Relaxed crystal structures

NaTi5O8 (C2/m), relaxed in r2SCAN:
{"group": "C2/m", "cell": {"a": 10.177, "b": 5.974, "c": 10.466, "beta": 99.22}, "sites": [["Na", "4e", 0.25, 0.25, 0], ["Ti", "4h", 0, 0.2316, 0.5], ["Ti", "4i", 0.1109, 0, 0.7301], ["Ti", "4i", 0.3854, 0, 0.2605], ["Ti", "8j", 0.1389, 0.2482, 0.2716], ["O", "4i", 0.079, 0, 0.3866], ["O", "4i", 0.2013, 0, 0.1635], ["O", "4i", 0.2985, 0, 0.8316], ["O", "4i", 0.4353, 0, 0.6147], ["O", "8j", 0.0509, 0.2504, 0.8302], ["O", "8j", 0.1765, 0.2533, 0.6246]]}

KTi5O8 (Cm), relaxed in r2SCAN:
{"group": "Cm", "cell": {"a": 10.311, "b": 5.953, "c": 12.142, "beta": 113.32}, "sites": [["K", "2a", 0, 0, 0], ["K", "2a", 0.3281, 0, 0.0044], ["Ti", "2a", 0.1363, 0, 0.2935], ["Ti", "2a", 0.1818, 0, 0.7164], ["Ti", "2a", 0.6381, 0, 0.2648], ["Ti", "2a", 0.6926, 0, 0.7268], ["Ti", "4b", 0.1602, 0.2302, 0.4889], ["Ti", "4b", 0.3964, 0.254, 0.2899], ["Ti", "4b", 0.4432, 0.2639, 0.7066], ["O", "2a", 0.0109, 0, 0.4], ["O", "2a", 0.0694, 0, 0.8156], ["O", "2a", 0.2721, 0, 0.2008], ["O", "2a", 0.2993, 0, 0.605], ["O", "2a", 0.5354, 0, 0.3889], ["O", "2a", 0.5591, 0, 0.7975], ["O", "2a", 0.7684, 0, 0.1907], ["O", "2a", 0.7941, 0, 0.6045], ["O", "4b", 0.0109, 0.2549, 0.1872], ["O", "4b", 0.0697, 0.256, 0.6136], ["O", "4b", 0.2631, 0.2604, 0.3787], ["O", "4b", 0.3172, 0.2526, 0.804]]}

KV5O8 (C2/m), relaxed in r2SCAN:
{"group": "C2/m", "cell": {"a": 9.912, "b": 6.022, "c": 12.18, "beta": 115.1}, "sites": [["K", "4i", 0.3203, 0, 0.5037], ["V", "4g", 0, 0.2507, 0], ["V", "4i", 0.2046, 0, 0.2167], ["V", "4i", 0.7085, 0, 0.2229], ["V", "8j", 0.9359, 0.2501, 0.2136], ["O", "4i", 0.9801, 0, 0.1122], ["O", "4i", 0.9162, 0, 0.311], ["O", "4i", 0.4153, 0, 0.3129], ["O", "4i", 0.4815, 0, 0.1133], ["O", "8j", 0.1562, 0.2497, 0.3018], ["O", "8j", 0.2234, 0.2529, 0.1161]]}

InV5O8 (C2/m), relaxed in r2SCAN:
{"group": "C2/m", "cell": {"a": 10.148, "b": 5.913, "c": 14.455, "beta": 124.53}, "sites": [["In", "4i", 0.2387, 0, 0.4391], ["V", "4g", 0, 0.2531, 0], ["V", "4i", 0.248, 0, 0.2132], ["V", "4i", 0.7443, 0, 0.2203], ["V", "8j", 0.9685, 0.2488, 0.192], ["O", "4i", 0.9977, 0, 0.0985], ["O", "4i", 0.9713, 0, 0.2869], ["O", "4i", 0.4659, 0, 0.2798], ["O", "4i", 0.4969, 0, 0.1012], ["O", "8j", 0.2074, 0.24, 0.2882], ["O", "8j", 0.2329, 0.2557, 0.1113]]}

KNb5O8 (C2/m), relaxed in r2SCAN:
{"group": "C2/m", "cell": {"a": 10.18, "b": 5.819, "c": 12.473, "beta": 99.26}, "sites": [["K", "4i", 0.1644, 0, 0.5037], ["Nb", "4g", 0, 0.2134, 0], ["Nb", "4i", 0.1125, 0, 0.2286], ["Nb", "4i", 0.6131, 0, 0.228], ["Nb", "8j", 0.86, 0.2531, 0.224], ["O", "4i", 0.9229, 0, 0.1137], ["O", "4i", 0.4322, 0, 0.1082], ["O", "8j", 0.1716, 0.2497, 0.1184], ["O", "4i", 0.9634, 0, 0.3258], ["O", "4i", 0.4637, 0, 0.3238], ["O", "8j", 0.2169, 0.2484, 0.3287]]}

RbTi5O8 (Cm), relaxed in r2SCAN:
{"group": "Cm", "cell": {"a": 10.318, "b": 5.96, "c": 12.421, "beta": 112.71}, "sites": [["Rb", "2a", 0, 0, 0], ["Rb", "2a", 0.3307, 0, 0.0041], ["Ti", "2a", 0.1418, 0, 0.2994], ["Ti", "2a", 0.181, 0, 0.7108], ["Ti", "2a", 0.6445, 0, 0.2723], ["Ti", "2a", 0.6916, 0, 0.7201], ["Ti", "4b", 0.1628, 0.2308, 0.4896], ["Ti", "4b", 0.4027, 0.2544, 0.2965], ["Ti", "4b", 0.4431, 0.2635, 0.7013], ["O", "2a", 0.0153, 0, 0.4036], ["O", "2a", 0.067, 0, 0.8073], ["O", "2a", 0.2799, 0, 0.2102], ["O", "2a", 0.3, 0, 0.6022], ["O", "2a", 0.5395, 0, 0.3925], ["O", "2a", 0.5574, 0, 0.7902], ["O", "2a", 0.7747, 0, 0.199], ["O", "2a", 0.7948, 0, 0.6015], ["O", "4b", 0.0184, 0.2554, 0.1968], ["O", "4b", 0.07, 0.2557, 0.6102], ["O", "4b", 0.2678, 0.2606, 0.3825], ["O", "4b", 0.3145, 0.2525, 0.7951]]}

CsTi5O8 (P1), relaxed in r2SCAN:
{"group": "P1", "cell": {"a": 5.992, "b": 10.33, "c": 12.175, "alpha": 76.81, "beta": 84.66, "gamma": 89.85}, "sites": [["Cs", "1a", 0, 0, 0], ["Cs", "1a", 0.0393, 0.3354, 0.9931], ["Cs", "1a", 0.5007, 0.8349, 0.9939], ["Cs", "1a", 0.5405, 0.4989, 0.9952], ["Ti", "1a", 0.0962, 0.081, 0.692], ["Ti", "1a", 0.1139, 0.5732, 0.6959], ["Ti", "1a", 0.1386, 0.2785, 0.5096], ["Ti", "1a", 0.2007, 0.5124, 0.2807], ["Ti", "1a", 0.2066, 0.9974, 0.302], ["Ti", "1a", 0.3579, 0.3146, 0.7131], ["Ti", "1a", 0.3597, 0.8198, 0.6924], ["Ti", "1a", 0.4094, 0.5493, 0.5067], ["Ti", "1a", 0.4415, 0.7642, 0.2925], ["Ti", "1a", 0.4724, 0.2562, 0.3023], ["Ti", "1a", 0.5885, 0.0802, 0.6999], ["Ti", "1a", 0.5919, 0.5809, 0.6917], ["Ti", "1a", 0.6406, 0.7791, 0.5083], ["Ti", "1a", 0.7006, 0.015, 0.2872], ["Ti", "1a", 0.7041, 0.4956, 0.304], ["Ti", "1a", 0.8598, 0.3215, 0.6941], ["Ti", "1a", 0.8608, 0.8156, 0.7222], ["Ti", "1a", 0.9114, 0.0486, 0.5043], ["Ti", "1a", 0.9366, 0.2625, 0.2952], ["Ti", "1a", 0.9645, 0.7609, 0.3038], ["O", "1a", 0.0883, 0.2186, 0.7908], ["O", "1a", 0.0899, 0.715, 0.7904], ["O", "1a", 0.1036, 0.9276, 0.6132], ["O", "1a", 0.1402, 0.4312, 0.5999], ["O", "1a", 0.1741, 0.1508, 0.398], ["O", "1a", 0.1977, 0.6421, 0.3881], ["O", "1a", 0.2156, 0.869, 0.2012], ["O", "1a", 0.2229, 0.3652, 0.2122], ["O", "1a", 0.3325, 0.4673, 0.7907], ["O", "1a", 0.3403, 0.967, 0.7807], ["O", "1a", 0.347, 0.6936, 0.5901], ["O", "1a", 0.3701, 0.1861, 0.6063], ["O", "1a", 0.4144, 0.4044, 0.3967], ["O", "1a", 0.4508, 0.8972, 0.3908], ["O", "1a", 0.4565, 0.1151, 0.2153], ["O", "1a", 0.4666, 0.6098, 0.2107], ["O", "1a", 0.5865, 0.7212, 0.7904], ["O", "1a", 0.6, 0.2157, 0.7904], ["O", "1a", 0.6071, 0.4289, 0.6103], ["O", "1a", 0.6416, 0.9255, 0.6037], ["O", "1a", 0.6727, 0.6502, 0.3992], ["O", "1a", 0.6909, 0.1428, 0.3947], ["O", "1a", 0.7164, 0.3657, 0.201], ["O", "1a", 0.7204, 0.8619, 0.2122], ["O", "1a", 0.8271, 0.965, 0.7879], ["O", "1a", 0.845, 0.1876, 0.5958], ["O", "1a", 0.8473, 0.468, 0.7778], ["O", "1a", 0.8663, 0.691, 0.6134], ["O", "1a", 0.9175, 0.901, 0.4], ["O", "1a", 0.9532, 0.3983, 0.3895], ["O", "1a", 0.9692, 0.1113, 0.2131], ["O", "1a", 0.9691, 0.6129, 0.2149]]}

CsTi5O8 (Pm), relaxed in r2SCAN:
{"group": "Pm", "cell": {"a": 5.131, "b": 5.951, "c": 11.909, "beta": 91.32}, "sites": [["Cs", "1a", 0.78, 0, 0], ["Cs", "1b", 0.2437, 0.5, 0.0036], ["Ti", "1a", 0.888, 0, 0.306], ["Ti", "1b", 0.8417, 0.5, 0.2783], ["Ti", "1a", 0.1919, 0, 0.7214], ["Ti", "1b", 0.1386, 0.5, 0.7062], ["Ti", "2c", 0.0191, 0.2348, 0.4937], ["Ti", "2c", 0.3516, 0.2302, 0.3052], ["Ti", "2c", 0.6756, 0.277, 0.698], ["O", "1a", 0.233, 0, 0.4144], ["O", "1b", 0.1709, 0.5, 0.3968], ["O", "1a", 0.5143, 0, 0.7863], ["O", "1b", 0.4982, 0.5, 0.7904], ["O", "1a", 0.5194, 0, 0.2155], ["O", "1b", 0.5157, 0.5, 0.2149], ["O", "1a", 0.8582, 0, 0.6026], ["O", "1b", 0.8455, 0.5, 0.5842], ["O", "2c", 0.0264, 0.2589, 0.2086], ["O", "2c", 0.31, 0.2485, 0.6152], ["O", "2c", 0.7112, 0.2586, 0.3869], ["O", "2c", 1.0028, 0.2383, 0.7944]]}

Sn5TaO8 (P-4b2), relaxed in r2SCAN:
{"group": "P-4b2", "cell": {"a": 8.685, "c": 6.393}, "sites": [["Ta", "2c", 0, 0.5, 0], ["Sn", "2d", 0, 0.5, 0.5], ["Sn", "8i", 0.1531, 0.1661, 0.2479], ["O", "4g", 0.6643, 0.1643, 0], ["O", "4h", 0.6776, 0.1776, 0.5], ["O", "8i", 0.0991, 0.6205, 0.231]]}

LiTi5O8 (C2/m), relaxed in r2SCAN:
{"group": "C2/m", "cell": {"a": 10.173, "b": 5.943, "c": 9.846, "beta": 100.21}, "sites": [["Li", "4e", 0.25, 0.25, 0], ["Ti", "4h", 0, 0.2319, 0.5], ["Ti", "4i", 0.1149, 0, 0.7448], ["Ti", "4i", 0.3819, 0, 0.2451], ["Ti", "8j", 0.1342, 0.248, 0.2549], ["O", "4i", 0.0771, 0, 0.3786], ["O", "4i", 0.1976, 0, 0.1392], ["O", "4i", 0.3025, 0, 0.8554], ["O", "4i", 0.4369, 0, 0.6225], ["O", "8j", 0.0586, 0.25, 0.8521], ["O", "8j", 0.1794, 0.2534, 0.6327]]}

RbTi5O8 (Pm), relaxed in r2SCAN:
{"group": "Pm", "cell": {"a": 5.124, "b": 5.943, "c": 11.543, "beta": 91.4}, "sites": [["Rb", "1a", 0.79, 0, 0], ["Rb", "1b", 0.2277, 0.5, 0.0031], ["Ti", "1a", 0.8838, 0, 0.2996], ["Ti", "1b", 0.8363, 0.5, 0.2704], ["Ti", "1a", 0.1907, 0, 0.7284], ["Ti", "1b", 0.1361, 0.5, 0.7118], ["Ti", "2c", 0.0156, 0.2348, 0.493], ["Ti", "2c", 0.3473, 0.2301, 0.2983], ["Ti", "2c", 0.6734, 0.2771, 0.7042], ["O", "1a", 0.2296, 0, 0.4112], ["O", "1b", 0.1672, 0.5, 0.3929], ["O", "1a", 0.5131, 0, 0.7957], ["O", "1b", 0.4953, 0.5, 0.7994], ["O", "1a", 0.5157, 0, 0.2057], ["O", "1b", 0.5103, 0.5, 0.2046], ["O", "1a", 0.8551, 0, 0.6056], ["O", "1b", 0.8418, 0.5, 0.5863], ["O", "2c", 0.0214, 0.2587, 0.1984], ["O", "2c", 0.3075, 0.2481, 0.6185], ["O", "2c", 0.707, 0.259, 0.3827], ["O", "2c", 0.0013, 0.2384, 0.8038]]}

RbTi5O8 (C2/m), relaxed in r2SCAN:
{"group": "C2/m", "cell": {"a": 15.454, "b": 3.036, "c": 7.357, "beta": 105.78}, "sites": [["Rb", "2a", 0, 0, 0], ["Ti", "2d", 0, 0.5, 0.5], ["Ti", "4i", 0.7966, 0, 0.1691], ["Ti", "4i", 0.8384, 0, 0.5249], ["O", "4i", 0.6748, 0, -0.0221], ["O", "4i", 0.9217, 0, 0.3526], ["O", "4i", 0.264, 0, 0.3449], ["O", "4i", 0.5883, 0, 0.3393]]}
